Relaxed point defects in In2Ge2O7 (C2/m)

Each is one defect in a periodic cell, named by the atoms that it adds and removes. Nearby atoms may have rearranged, and its site needn't be the most stable one. Unless it was free, the lattice is the bulk crystal's, which may come from another functional.

One O vacancy (Ge12In12O41, charge +2), loosely relaxed in r2SCAN:
65
Lattice="2.1418 0 -9.6541 1.0709 -8.8242 -4.827 -10.0512 -4.4121 -0.0045" pbc="T T T"
O -5.518 -11.787 -13.53
O -2.227 -10.266 -13.433
O 0.494 -8.853 -13.257
Ge -2.544 -8.812 -12.486
Ge -5.814 -8.838 -11.566
Ge 0.462 -8.815 -11.517
O -4 -8.69 -11.55
O -1.351 -8.83 -11.097
O 2.047 -4.465 -11.04
O -5.936 -10.354 -10.662
O -6.064 -7.279 -10.744
O 0.79 -7.301 -10.716
O -2.597 -5.932 -10.718
In -4.553 -6.248 -9.774
In 2.079 -2.668 -9.706
In -1.244 -1.719 -9.688
In -4.526 -11.515 -9.63
In -7.845 -10.564 -9.614
In -1.212 -6.989 -9.545
O 0.168 -2.878 -8.655
O -6.458 -11.768 -8.557
O -3.092 -10.319 -8.64
O -3.168 -7.309 -8.6
O 0.297 -5.954 -8.577
O -6.555 -5.937 -8.602
O -0.918 -8.782 -8.369
O -7.813 -8.768 -8.28
O -4.418 -4.406 -8.223
O -1.772 -4.545 -7.771
Ge -6.231 -4.421 -7.802
Ge 0.041 -4.396 -7.755
O -5.207 -8.937 -7.728
Ge -3.449 -8.832 -7.735
O -8.434 -13.212 -7.186
Ge -6.726 -8.797 -6.873
Ge -0.071 -8.798 -6.811
Ge -3.228 -4.425 -6.833
O -2.802 -8.833 -6.099
O -6.265 -4.381 -6.062
O 0.514 -4.364 -6.06
O -7.059 -10.261 -5.934
O -6.938 -7.371 -5.864
O -0.389 -7.329 -5.884
O -3.634 -5.851 -5.872
O -3.544 -2.97 -5.887
O -0.252 -1.45 -5.791
In -5.678 -11.476 -4.941
In 1.005 -6.094 -4.868
In -2.308 -7.154 -4.829
In -8.922 -7.148 -4.8
In -5.614 -6.078 -4.833
In -2.234 -1.758 -4.727
O -4.285 -7.385 -3.796
O -7.543 -5.898 -3.78
O -0.979 -5.862 -3.799
O -0.856 -2.973 -3.729
O -8.427 -8.875 -3.608
O -5.099 -4.403 -3.57
Ge -7.846 -4.434 -2.843
Ge -1.19 -4.437 -2.788
Ge -4.468 -4.405 -1.926
O -2.706 -4.307 -1.926
O -6.959 -4.454 -1.306
O -1.458 -1.471 -1.11
O -4.816 -2.912 -1.027

One In vacancy (Ge12In11O42, charge -3), relaxed in r2SCAN:
65
Lattice="2.1418 0 -9.6541 1.0709 -8.8242 -4.827 -10.0512 -4.4121 -0.0045" pbc="T T T"
O -2.068 -10.355 -13.376
O -5.281 -11.661 -13.308
O 0.261 -8.873 -13.197
Ge -2.433 -8.847 -12.541
O -4.188 -8.798 -12.43
Ge -5.78 -8.855 -11.678
Ge 1.047 -8.853 -11.631
O -1.704 -8.842 -10.937
O 1.785 -4.415 -10.895
O -2.494 -5.877 -10.758
O -5.932 -10.295 -10.662
O -5.904 -7.394 -10.66
O 0.738 -7.465 -10.573
In -4.583 -11.588 -9.672
In 2.122 -6.136 -9.662
In 2.135 -2.707 -9.659
In -1.227 -1.736 -9.687
In -1.214 -7.161 -9.647
In -4.557 -6.131 -9.63
O -6.558 -11.888 -8.738
O 0.123 -5.866 -8.654
O -6.563 -5.774 -8.708
O -3.334 -10.235 -8.65
O -3.112 -7.308 -8.641
O 0.132 -2.971 -8.636
O -7.62 -8.837 -8.423
O -3.968 -4.465 -8.39
O -0.988 -8.888 -8.334
Ge -3.591 -8.757 -7.697
Ge -6.746 -4.32 -7.696
Ge 0.015 -4.432 -7.618
O -5.256 -8.264 -7.53
O -8.34 -4.459 -6.978
Ge -6.866 -8.804 -6.799
Ge -0.083 -8.773 -6.802
Ge -3.322 -4.428 -6.755
O -1.558 -4.357 -6.815
O 1.119 -4.382 -6.257
O -6.506 -10.388 -6.224
O -5.825 -4.468 -6.172
O -2.83 -8.876 -6.108
O -0.426 -7.288 -5.999
O -0.343 -1.504 -5.889
O -6.974 -7.352 -5.773
O -3.622 -5.904 -5.838
O -3.681 -2.94 -5.844
In -2.186 -7.144 -4.877
In -5.668 -11.538 -4.778
In -8.972 -7.195 -4.838
In -5.582 -6.144 -4.813
In -2.316 -1.719 -4.812
O -0.907 -2.955 -3.915
O -4.208 -7.393 -3.809
O -7.548 -5.948 -3.766
O -5.246 -4.424 -3.505
O -9.011 -8.79 -3.392
O -1.283 -6.04 -3.432
Ge -7.866 -4.466 -2.855
Ge -1.016 -4.419 -2.903
O 0.454 -0.167 -2.645
O -2.702 -3.897 -2.348
Ge -4.336 -4.365 -1.979
O -7.106 -4.463 -1.271
O -4.788 -2.976 -0.979
O -1.38 -1.406 -0.975

One In vacancy (Ge12In11O42, charge -2, atomic moments summing to 0.8 μB), loosely relaxed in r2SCAN:
65
Lattice="2.1418 0 -9.6541 1.0709 -8.8242 -4.827 -10.0512 -4.4121 -0.0045" pbc="T T T"
O -2.04 -10.328 -13.419
O -5.21 -11.658 -13.284
O 0.301 -8.845 -13.188
O -4.181 -8.759 -12.52
Ge -2.416 -8.837 -12.55
Ge -5.72 -8.848 -11.684
Ge 1.07 -8.815 -11.613
O -1.743 -8.851 -10.928
O 1.587 -4.401 -10.855
O -2.523 -5.895 -10.752
O -5.945 -10.28 -10.688
O -5.906 -7.41 -10.646
O 0.677 -7.399 -10.62
In -4.603 -11.582 -9.682
In -7.909 -7.131 -9.651
In 2.087 -6.129 -9.662
In -1.181 -1.714 -9.653
In -1.252 -7.167 -9.624
In -4.562 -6.113 -9.647
O -6.557 -11.83 -8.729
O -6.57 -5.782 -8.676
O -3.319 -10.291 -8.62
O -3.186 -7.351 -8.639
O 0.079 -5.86 -8.622
O 0.141 -2.964 -8.596
O -7.566 -8.845 -8.439
O -3.903 -4.478 -8.403
O -1.027 -8.888 -8.319
Ge -3.555 -8.81 -7.675
Ge -6.738 -4.312 -7.685
O 1.524 -8.884 -7.559
Ge -0.042 -4.43 -7.59
O -5.229 -8.451 -7.324
O -8.31 -4.32 -6.895
Ge -6.946 -8.801 -6.767
Ge -0.061 -8.773 -6.818
Ge -3.356 -4.422 -6.731
O -1.577 -4.321 -6.732
O 1.118 -4.372 -6.26
O -5.771 -4.481 -6.186
O -6.633 -10.395 -6.117
O -2.76 -8.886 -6.099
O -0.428 -7.286 -6.004
O -3.71 -2.908 -5.866
O -0.335 -1.468 -5.882
O -7.007 -7.304 -5.804
O -3.621 -5.908 -5.819
In -2.195 -7.146 -4.884
In -5.598 -11.567 -4.772
In -5.591 -6.155 -4.805
In 1.071 -2.736 -4.832
In -2.327 -1.725 -4.824
O -0.895 -2.892 -3.866
O -4.172 -7.362 -3.782
O -7.569 -5.948 -3.752
O -1.018 -6.067 -3.537
O -5.411 -4.427 -3.46
O -9.03 -8.743 -3.34
Ge -7.839 -4.435 -2.871
Ge -0.94 -4.406 -2.931
O -2.785 -4.297 -2.814
Ge -4.344 -4.428 -2.036
O -7.147 -4.438 -1.249
O -4.65 -3.012 -1.02
O -1.343 -1.417 -0.996

One interstitial O atom (Ge12In12O43, charge -2), loosely relaxed in r2SCAN:
67
Lattice="2.1418 0 -9.6541 1.0709 -8.8242 -4.827 -10.0512 -4.4121 -0.0045" pbc="T T T"
O -5.462 -11.667 -13.4
O -2.188 -10.322 -13.432
O 0.202 -8.874 -13.213
Ge -2.424 -8.853 -12.483
O -4.004 -8.807 -11.726
Ge -5.776 -8.854 -11.635
Ge 0.986 -8.878 -11.629
O 1.947 -4.464 -11.052
O -1.438 -8.829 -11
O 0.761 -7.409 -10.659
O -6.029 -7.328 -10.742
O -2.658 -6.004 -10.746
O -5.966 -10.319 -10.646
In -4.561 -11.543 -9.651
In -1.207 -7.098 -9.658
In -4.594 -6.168 -9.708
In 2.091 -2.699 -9.714
In -1.232 -1.717 -9.701
In -7.893 -10.573 -9.642
O -3.139 -10.329 -8.672
O -6.57 -5.857 -8.697
O 0.167 -2.949 -8.711
O -6.572 -11.881 -8.638
O -3.147 -7.266 -8.614
O 0.223 -5.933 -8.618
O -4.377 -4.437 -8.36
O -7.732 -8.806 -8.314
O -1.089 -8.789 -8.236
O -5.14 -8.776 -7.778
Ge -3.334 -8.812 -7.769
Ge -6.752 -4.387 -7.72
Ge -0.048 -4.412 -7.723
O -1.817 -4.449 -7.645
O -8.426 -4.422 -7.185
Ge 0.205 -8.794 -6.905
Ge -6.652 -8.74 -6.894
Ge -3.394 -4.412 -6.87
O -8.228 -12.507 -6.365
O -5.922 -4.391 -6.155
O -2.944 -8.882 -6.058
O 0.605 -4.391 -6.089
O -0.504 -7.334 -5.99
O -0.342 -1.6 -5.962
O -6.88 -10.145 -5.855
O -6.962 -7.289 -5.942
O -3.631 -5.871 -5.891
O -3.604 -2.933 -5.931
In 1.071 -6.212 -5.024
In -5.685 -11.57 -4.891
In -2.31 -7.189 -4.879
In -5.614 -6.079 -4.824
In -2.251 -1.691 -4.818
In -9.009 -7.045 -4.685
O -4.292 -7.401 -3.81
O -0.968 -5.975 -3.764
O -1.067 -3.117 -3.844
O -7.42 -5.934 -3.717
O -8.552 -8.87 -3.623
O -4.981 -4.381 -3.646
O 0.301 -0.768 -3.349
Ge -8.134 -4.476 -2.805
Ge -1.288 -4.527 -2.812
Ge -4.604 -4.456 -1.932
O -2.796 -4.518 -1.916
O -6.838 -4.47 -1.473
O -1.359 -1.387 -1.071
O -4.79 -2.938 -1.027

One interstitial O atom (Ge12In12O43, charge -1, atomic moments summing to 0.9 μB), loosely relaxed in r2SCAN:
67
Lattice="2.1418 0 -9.6541 1.0709 -8.8242 -4.827 -10.0512 -4.4121 -0.0045" pbc="T T T"
O -5.522 -11.769 -13.497
O -2.221 -10.292 -13.434
O 0.267 -8.868 -13.246
Ge -2.45 -8.836 -12.462
Ge -5.783 -8.842 -11.601
O -4 -8.789 -11.648
Ge 0.958 -8.841 -11.62
O 1.974 -4.46 -11.057
O -1.393 -8.838 -11.024
O -5.972 -10.353 -10.685
O -6.036 -7.302 -10.744
O 0.726 -7.321 -10.734
O -2.619 -5.975 -10.732
In -4.544 -11.544 -9.666
In -7.895 -10.595 -9.654
In -1.216 -7.101 -9.653
In -4.591 -6.16 -9.71
In 2.089 -2.689 -9.711
In -1.249 -1.722 -9.7
O -3.132 -10.36 -8.674
O 0.173 -2.921 -8.68
O -6.51 -11.803 -8.579
O -3.184 -7.295 -8.636
O 0.23 -5.96 -8.607
O -6.577 -5.916 -8.626
O -4.378 -4.432 -8.375
O 1.318 -9.017 -8.286
O -7.755 -8.818 -8.314
O -1.173 -8.803 -8.217
Ge -3.332 -8.836 -7.771
Ge -0.038 -4.423 -7.753
O -5.14 -8.885 -7.749
O -1.811 -4.468 -7.684
Ge -6.79 -4.422 -7.699
O -8.422 -4.425 -7.055
Ge -6.664 -8.818 -6.901
Ge 0.085 -8.814 -6.879
Ge -3.381 -4.429 -6.894
O -5.909 -4.4 -6.16
O -2.916 -8.856 -6.059
O 0.567 -4.39 -6.095
O -0.394 -7.339 -5.952
O -6.987 -10.257 -5.912
O -6.937 -7.381 -5.9
O -3.619 -5.887 -5.911
O -3.578 -2.959 -5.936
O -0.324 -1.519 -5.86
In -5.683 -11.562 -4.885
In -2.311 -7.18 -4.868
In 1.021 -6.128 -4.902
In -8.957 -7.118 -4.817
In -5.606 -6.091 -4.843
In -2.262 -1.712 -4.822
O -4.3 -7.39 -3.794
O -7.529 -5.926 -3.768
O -0.989 -5.885 -3.809
O -0.95 -3.01 -3.786
O -8.488 -8.861 -3.62
O -5.012 -4.41 -3.649
Ge -8.013 -4.454 -2.841
Ge -1.273 -4.451 -2.806
Ge -4.604 -4.43 -1.934
O -2.793 -4.382 -1.949
O -6.762 -4.462 -1.499
O -9.247 -4.247 -1.439
O -1.419 -1.463 -1.136
O -4.805 -2.907 -1.03

One interstitial Ge atom (Ge13In12O42, charge +4), loosely relaxed in r2SCAN:
67
Lattice="2.1418 0 -9.6541 1.0709 -8.8242 -4.827 -10.0512 -4.4121 -0.0045" pbc="T T T"
O -5.288 -11.619 -13.365
O -2.06 -10.373 -13.136
O 0.08 -8.825 -13.043
O 2.716 -8.568 -12.693
O -4.252 -8.769 -12.575
Ge -2.496 -8.738 -12.498
Ge 1.277 -8.704 -11.742
Ge -5.712 -8.816 -11.61
O -1.801 -8.897 -10.87
O 1.705 -4.395 -10.834
O -5.909 -7.353 -10.658
O -5.899 -10.256 -10.607
O 0.863 -7.425 -10.606
O -2.374 -5.842 -10.644
In -1.142 -7.251 -9.656
In -4.477 -6.152 -9.653
In -4.561 -11.555 -9.62
In -7.899 -10.525 -9.579
In -7.867 -7.114 -9.604
In -1.257 -1.682 -9.513
O -6.465 -5.892 -8.653
O -6.54 -11.778 -8.558
O -3.078 -7.384 -8.607
O 0.229 -2.876 -8.637
O 0.113 -5.982 -8.507
O -2.986 -10.374 -8.336
O -0.715 -9.05 -8.293
O -4.308 -4.458 -8.292
O -7.859 -8.836 -8.189
O -5.241 -8.942 -7.756
Ge -6.63 -4.371 -7.75
Ge 0.087 -4.406 -7.69
Ge -3.513 -8.767 -7.611
O -1.695 -3.971 -7.218
Ge -6.726 -8.874 -6.805
Ge -3.376 -4.503 -6.799
Ge 0.096 -8.708 -6.743
In -1.978 -2.009 -6.2
O -6.145 -4.424 -6.062
O -2.824 -8.83 -6.003
O 0.641 -4.432 -5.994
O 0.004 -1.43 -6.032
O -6.921 -7.404 -5.85
O -3.653 -5.996 -5.944
O -6.973 -10.317 -5.845
O -0.366 -7.342 -5.781
O -3.7 -3.073 -5.762
In -8.841 -7.137 -4.854
In -5.582 -11.501 -4.767
In -2.336 -7.142 -4.756
In -5.63 -6.089 -4.807
In -8.965 -10.581 -4.749
O -1.057 -2.84 -3.915
O -4.259 -7.284 -3.743
O -7.603 -5.884 -3.75
O -1.003 -5.923 -3.711
O -5.199 -4.394 -3.532
O -9.02 -8.774 -3.354
Ge -2.391 -2.02 -2.979
Ge -0.961 -4.403 -2.868
Ge -7.784 -4.423 -2.774
O -2.763 -3.79 -2.437
O -9.305 -4.462 -1.851
Ge -4.542 -4.334 -1.893
O -6.708 -4.439 -1.351
O -1.579 -1.545 -1.332
O -4.744 -2.838 -0.948

One interstitial Ge atom (Ge13In12O42, charge +2), loosely relaxed in r2SCAN:
67
Lattice="2.1418 0 -9.6541 1.0709 -8.8242 -4.827 -10.0512 -4.4121 -0.0045" pbc="T T T"
O -5.345 -11.759 -13.457
O -2.017 -10.367 -13.467
O -0.011 -8.767 -13.038
O -4.115 -8.97 -12.576
Ge -2.34 -8.83 -12.579
O 2.588 -8.686 -12.597
Ge -5.625 -8.89 -11.685
Ge 1.116 -8.72 -11.662
O -1.779 -8.889 -10.897
O 1.619 -4.4 -10.904
O -6.018 -10.337 -10.748
O -5.822 -7.438 -10.696
O 0.754 -7.322 -10.665
O -2.533 -6.031 -10.662
In -4.759 -11.612 -9.693
In -7.829 -7.135 -9.704
In -1.212 -7.251 -9.561
In -4.506 -6.13 -9.631
In 2.071 -6.064 -9.606
In -1.112 -1.673 -9.426
O -6.706 -11.9 -8.688
O -6.437 -5.889 -8.697
O -3.234 -7.433 -8.557
O 0.022 -5.825 -8.579
O -0.544 -8.91 -8.458
O 0.28 -2.937 -8.549
O -7.359 -8.831 -8.421
O -4.016 -4.378 -8.396
O -3.902 -10.294 -8.27
Ge -6.787 -4.431 -7.767
Ge -0.143 -4.37 -7.601
Ge -3.787 -8.705 -7.475
Ge 0.044 -8.868 -6.799
O -1.673 -3.908 -6.83
Ge -6.983 -8.75 -6.7
Ge -3.414 -4.322 -6.738
O -5.221 -8.307 -6.572
O -2.596 -8.927 -6.16
O -6.041 -4.483 -6.186
O 0.925 -4.504 -6.188
O -7.005 -10.326 -5.883
O -0.346 -7.382 -5.92
O -7.293 -7.159 -5.946
O -3.628 -5.862 -5.918
O -0.143 -1.406 -5.935
O -3.825 -2.882 -5.751
In -2.069 -1.8 -5.168
In -5.661 -6.24 -4.957
In -2.312 -7.15 -4.885
In -5.622 -11.475 -4.803
In -8.979 -10.652 -4.83
In -8.985 -7.138 -4.737
O -0.859 -3.013 -3.908
O -4.252 -7.312 -3.807
O -0.913 -6.015 -3.811
O -7.597 -5.989 -3.651
O -5.363 -4.505 -3.615
O -8.89 -8.913 -3.423
Ge -1.03 -4.5 -2.932
Ge -7.817 -4.474 -2.788
O -2.888 -4.321 -2.712
Ge -3.241 -2.331 -2.693
Ge -4.62 -4.616 -2.02
O -9.313 -4.536 -1.848
O -6.668 -4.355 -1.381
O -4.376 -2.962 -1.234
O -1.428 -1.541 -1.058

One interstitial Ge atom (Ge13In12O42, charge +3, atomic moments summing to 0.8 μB), loosely relaxed in r2SCAN:
67
Lattice="2.1418 0 -9.6541 1.0709 -8.8242 -4.827 -10.0512 -4.4121 -0.0045" pbc="T T T"
O -5.28 -11.622 -13.368
O -2.06 -10.373 -13.145
O 0.079 -8.823 -13.044
O 2.719 -8.58 -12.715
O -4.247 -8.773 -12.578
Ge -2.489 -8.741 -12.5
Ge 1.284 -8.703 -11.749
Ge -5.709 -8.818 -11.612
O -1.802 -8.893 -10.87
O 1.706 -4.39 -10.827
O -5.9 -7.353 -10.664
O -5.907 -10.26 -10.617
O 0.871 -7.413 -10.623
O -2.379 -5.853 -10.641
In -1.136 -7.252 -9.651
In -4.471 -6.156 -9.652
In -4.565 -11.547 -9.618
In -7.899 -10.519 -9.578
In -7.875 -7.088 -9.613
In -1.251 -1.68 -9.52
O -6.544 -11.773 -8.552
O -3.073 -7.376 -8.592
O -6.449 -5.903 -8.638
O 0.222 -2.874 -8.63
O 0.12 -5.977 -8.511
O -3.021 -10.37 -8.358
O -0.704 -9.034 -8.301
O -4.307 -4.457 -8.292
O -7.862 -8.825 -8.191
O -5.254 -8.913 -7.751
Ge -6.624 -4.374 -7.752
Ge 0.088 -4.405 -7.687
Ge -3.523 -8.767 -7.615
O -1.694 -3.983 -7.211
Ge -6.738 -8.864 -6.802
Ge -3.375 -4.504 -6.799
Ge 0.097 -8.705 -6.744
In -1.974 -2.009 -6.183
O -6.159 -4.423 -6.058
O -2.842 -8.831 -5.999
O 0.65 -4.438 -5.993
O 0.013 -1.424 -6.031
O -3.663 -5.995 -5.94
O -6.967 -10.314 -5.848
O -6.929 -7.4 -5.837
O -0.375 -7.329 -5.793
O -3.708 -3.073 -5.77
In -5.576 -11.5 -4.772
In -8.853 -7.136 -4.841
In -2.34 -7.142 -4.758
In -5.638 -6.087 -4.803
In -8.965 -10.59 -4.749
O -1.034 -2.858 -3.912
O -4.259 -7.28 -3.739
O -7.608 -5.884 -3.737
O -0.998 -5.943 -3.701
O -5.209 -4.399 -3.53
O -9.013 -8.791 -3.354
Ge -2.401 -2.03 -3
Ge -0.958 -4.417 -2.861
Ge -7.783 -4.418 -2.766
O -2.766 -3.819 -2.451
Ge -4.532 -4.347 -1.897
O -9.299 -4.445 -1.837
O -6.708 -4.438 -1.344
O -1.564 -1.539 -1.324
O -4.736 -2.849 -0.951

One interstitial In atom (Ge12In13O42, charge +3), loosely relaxed in r2SCAN:
67
Lattice="2.1418 0 -9.6541 1.0709 -8.8242 -4.827 -10.0512 -4.4121 -0.0045" pbc="T T T"
O -5.277 -11.668 -13.432
O -2.065 -10.35 -13.303
O 0.097 -8.776 -13.077
O -4.202 -8.805 -12.582
Ge -2.444 -8.766 -12.544
O 2.697 -8.463 -12.489
Ge -5.691 -8.832 -11.657
Ge 1.18 -8.658 -11.686
O -1.749 -8.91 -10.917
O 1.657 -4.38 -10.905
O -5.978 -10.29 -10.716
O -5.883 -7.38 -10.679
O -2.491 -5.957 -10.679
O 0.748 -7.36 -10.591
In -4.687 -11.56 -9.657
In -7.859 -7.12 -9.659
In -4.518 -6.098 -9.683
In -1.236 -7.281 -9.576
In 2.079 -6.054 -9.607
In -1.207 -1.694 -9.413
O -6.627 -11.806 -8.666
O -6.485 -5.835 -8.708
O -3.222 -7.361 -8.579
O 0.229 -2.95 -8.579
O 0.024 -5.885 -8.54
O -3.538 -10.209 -8.436
O -7.448 -8.811 -8.391
O -4.113 -4.395 -8.409
O -0.733 -9.006 -8.321
Ge -6.699 -4.36 -7.768
Ge -0.141 -4.398 -7.616
Ge -3.717 -8.674 -7.522
O -1.752 -3.933 -6.942
Ge 0.086 -8.762 -6.762
Ge -3.528 -4.423 -6.761
Ge -6.957 -8.746 -6.702
O -5.192 -8.427 -6.664
O -2.568 -8.934 -6.173
O -5.922 -4.46 -6.191
O 0.839 -4.443 -6.139
O -0.043 -1.393 -6.011
O -7.036 -10.303 -5.875
O -0.331 -7.326 -5.856
O -7.226 -7.192 -5.88
O -3.64 -5.949 -5.927
O -3.808 -2.965 -5.753
In -1.991 -2.014 -5.784
In -5.569 -11.442 -4.85
In -2.3 -7.161 -4.854
In -5.664 -6.185 -4.877
In -8.955 -10.603 -4.783
In -8.984 -7.089 -4.731
O -1.041 -2.902 -3.918
O -4.236 -7.309 -3.806
O -0.936 -5.968 -3.801
O -7.613 -5.912 -3.683
O -5.337 -4.451 -3.569
O -8.973 -8.815 -3.404
Ge -1.029 -4.46 -2.931
Ge -7.776 -4.404 -2.801
In -2.821 -2.059 -2.753
O -2.844 -4.176 -2.612
Ge -4.572 -4.469 -1.964
O -9.297 -4.421 -1.897
O -6.695 -4.344 -1.369
O -4.528 -2.872 -1.109
O -1.43 -1.52 -1.131

One interstitial In atom (Ge12In13O42, charge +1), loosely relaxed in r2SCAN:
67
Lattice="2.1418 0 -9.6541 1.0709 -8.8242 -4.827 -10.0512 -4.4121 -0.0045" pbc="T T T"
O -5.272 -11.774 -13.454
O -2.064 -10.33 -13.455
O 0.045 -8.795 -13.089
Ge -2.383 -8.807 -12.573
O 2.607 -8.622 -12.605
O -4.134 -8.848 -12.479
Ge 1.123 -8.744 -11.682
Ge -5.657 -8.937 -11.634
O -1.709 -8.879 -10.948
O 1.718 -4.436 -10.85
O -6.033 -10.398 -10.724
O -5.872 -7.473 -10.666
O -2.514 -6.049 -10.726
O 0.779 -7.384 -10.618
In -4.712 -11.637 -9.677
In -7.871 -7.143 -9.674
In -4.504 -6.169 -9.715
In -1.211 -7.269 -9.58
In 2.083 -6.094 -9.563
In -1.184 -1.703 -9.481
O -6.468 -5.904 -8.705
O -6.687 -11.903 -8.646
O -3.2 -7.365 -8.55
O 0.029 -5.824 -8.575
O 0.248 -2.938 -8.571
O -4.028 -4.477 -8.481
O -3.978 -10.166 -8.356
O -0.586 -8.886 -8.372
O -7.442 -8.833 -8.35
Ge -6.774 -4.437 -7.774
Ge -0.133 -4.368 -7.594
Ge -3.81 -8.646 -7.499
O -1.72 -3.893 -6.878
Ge 0.052 -8.804 -6.752
Ge -3.471 -4.377 -6.827
Ge -6.951 -8.735 -6.669
O -5.235 -8.153 -6.618
O -2.626 -8.918 -6.181
O -6.121 -4.532 -6.153
O 0.846 -4.508 -6.123
O -4.019 -2.852 -6.118
O -0.139 -1.451 -5.975
O -6.967 -10.31 -5.866
O -0.351 -7.346 -5.858
O -7.317 -7.194 -5.862
O -3.622 -5.839 -5.878
In -2.14 -1.976 -5.459
In -5.538 -11.54 -4.877
In -2.31 -7.146 -4.859
In -5.682 -6.228 -4.915
In -8.935 -10.674 -4.784
In 1.032 -2.739 -4.687
O -4.25 -7.325 -3.839
O -0.892 -6.056 -3.748
O -0.808 -2.998 -3.726
O -7.621 -5.965 -3.647
O -5.239 -4.493 -3.614
O -8.842 -8.977 -3.419
Ge -0.979 -4.548 -2.863
In -2.973 -2.136 -2.905
Ge -7.857 -4.474 -2.763
O -2.77 -4.358 -2.521
Ge -4.492 -4.571 -2.004
O -9.32 -4.475 -1.763
O -6.722 -4.418 -1.389
O -4.508 -2.984 -1.123
O -1.487 -1.546 -1.127

One interstitial In atom (Ge12In13O42, charge +4, atomic moments summing to 0.9 μB), loosely relaxed in r2SCAN:
67
Lattice="2.1418 0 -9.6541 1.0709 -8.8242 -4.827 -10.0512 -4.4121 -0.0045" pbc="T T T"
O -5.268 -11.652 -13.42
O -2.064 -10.341 -13.279
O 0.095 -8.76 -13.062
O -4.218 -8.786 -12.608
Ge -2.453 -8.749 -12.539
O 2.701 -8.447 -12.494
Ge -5.692 -8.801 -11.666
Ge 1.19 -8.644 -11.681
O -1.774 -8.9 -10.908
O 1.547 -4.364 -10.901
O -6.015 -10.259 -10.734
O -5.918 -7.348 -10.702
O 0.753 -7.364 -10.57
O -2.507 -5.983 -10.624
In -4.687 -11.52 -9.707
In -4.532 -6.123 -9.656
In -7.874 -7.109 -9.638
In 2.068 -6.054 -9.604
In -1.237 -7.303 -9.544
In -1.192 -1.678 -9.387
O -6.58 -11.811 -8.672
O -6.484 -5.827 -8.701
O -3.252 -7.399 -8.568
O 0.24 -2.943 -8.554
O 0.032 -5.89 -8.53
O -3.565 -10.242 -8.406
O -7.425 -8.819 -8.41
O -4.125 -4.39 -8.428
O -0.723 -9.023 -8.318
Ge -6.696 -4.349 -7.764
Ge -0.138 -4.402 -7.61
Ge -3.738 -8.7 -7.496
O -1.752 -3.93 -6.953
Ge 0.075 -8.774 -6.752
Ge -3.523 -4.42 -6.782
Ge -6.978 -8.769 -6.706
O -5.205 -8.454 -6.612
O -2.565 -8.948 -6.167
O -5.925 -4.456 -6.177
O 0.852 -4.449 -6.134
O -3.634 -5.956 -5.959
O -0.044 -1.381 -6.005
O -7.05 -10.343 -5.903
O -0.334 -7.33 -5.864
O -7.241 -7.197 -5.911
O -3.813 -2.964 -5.771
In -1.998 -1.998 -5.823
In -5.633 -6.244 -4.963
In -2.3 -7.166 -4.86
In -5.565 -11.417 -4.841
In -8.956 -10.623 -4.793
In -8.974 -7.062 -4.75
O -1.084 -2.901 -3.932
O -4.237 -7.3 -3.81
O -0.929 -5.975 -3.815
O -7.544 -5.871 -3.722
O -5.087 -4.446 -3.596
O -9.015 -8.774 -3.39
Ge -0.971 -4.456 -2.97
Ge -7.819 -4.399 -2.806
In -2.823 -2.063 -2.759
O -2.871 -4.224 -2.585
Ge -4.618 -4.474 -1.851
O -9.297 -4.436 -1.868
O -6.627 -4.346 -1.449
O -4.512 -2.87 -1.057
O -1.436 -1.531 -1.127

One interstitial In atom (Ge12In13O42, charge +2, atomic moments summing to 0.8 μB), loosely relaxed in r2SCAN:
67
Lattice="2.1418 0 -9.6541 1.0709 -8.8242 -4.827 -10.0512 -4.4121 -0.0045" pbc="T T T"
O -5.262 -11.668 -13.432
O -2.058 -10.343 -13.315
O 0.094 -8.771 -13.08
O -4.197 -8.808 -12.594
Ge -2.435 -8.763 -12.548
O 2.696 -8.461 -12.528
Ge -5.682 -8.84 -11.66
Ge 1.188 -8.655 -11.695
O -1.763 -8.894 -10.913
O 1.658 -4.381 -10.895
O -5.985 -10.301 -10.726
O -5.873 -7.389 -10.682
O -2.496 -5.961 -10.676
O 0.755 -7.348 -10.609
In -4.698 -11.564 -9.657
In -7.859 -7.115 -9.663
In -4.513 -6.101 -9.684
In -1.233 -7.275 -9.574
In 2.077 -6.051 -9.6
In -1.196 -1.69 -9.426
O -6.64 -11.82 -8.67
O -6.476 -5.842 -8.704
O -3.229 -7.353 -8.56
O 0.236 -2.948 -8.575
O 0.031 -5.877 -8.541
O -3.591 -10.202 -8.421
O -7.418 -8.807 -8.395
O -4.111 -4.394 -8.412
O -0.719 -8.994 -8.334
Ge -6.696 -4.36 -7.776
Ge -0.145 -4.392 -7.612
Ge -3.735 -8.667 -7.507
O -1.749 -3.93 -6.927
Ge 0.085 -8.763 -6.765
Ge -3.525 -4.412 -6.763
Ge -6.965 -8.745 -6.695
O -5.196 -8.427 -6.616
O -2.571 -8.919 -6.169
O -5.948 -4.465 -6.187
O 0.85 -4.449 -6.142
O -0.033 -1.387 -6.013
O -7.039 -10.313 -5.885
O -0.33 -7.317 -5.867
O -7.238 -7.185 -5.885
O -3.646 -5.938 -5.925
O -3.832 -2.95 -5.772
In -1.995 -1.995 -5.746
In -5.558 -11.44 -4.86
In -2.3 -7.152 -4.858
In -5.668 -6.191 -4.881
In -8.952 -10.614 -4.779
In -8.99 -7.094 -4.726
O -1.009 -2.915 -3.905
O -4.235 -7.298 -3.802
O -0.929 -5.981 -3.789
O -7.613 -5.926 -3.671
O -5.343 -4.456 -3.572
O -8.96 -8.834 -3.406
Ge -1.026 -4.469 -2.921
Ge -7.779 -4.413 -2.798
In -2.833 -2.06 -2.785
O -2.844 -4.194 -2.619
Ge -4.568 -4.478 -1.968
O -9.295 -4.427 -1.882
O -6.698 -4.348 -1.369
O -4.531 -2.881 -1.108
O -1.433 -1.518 -1.131
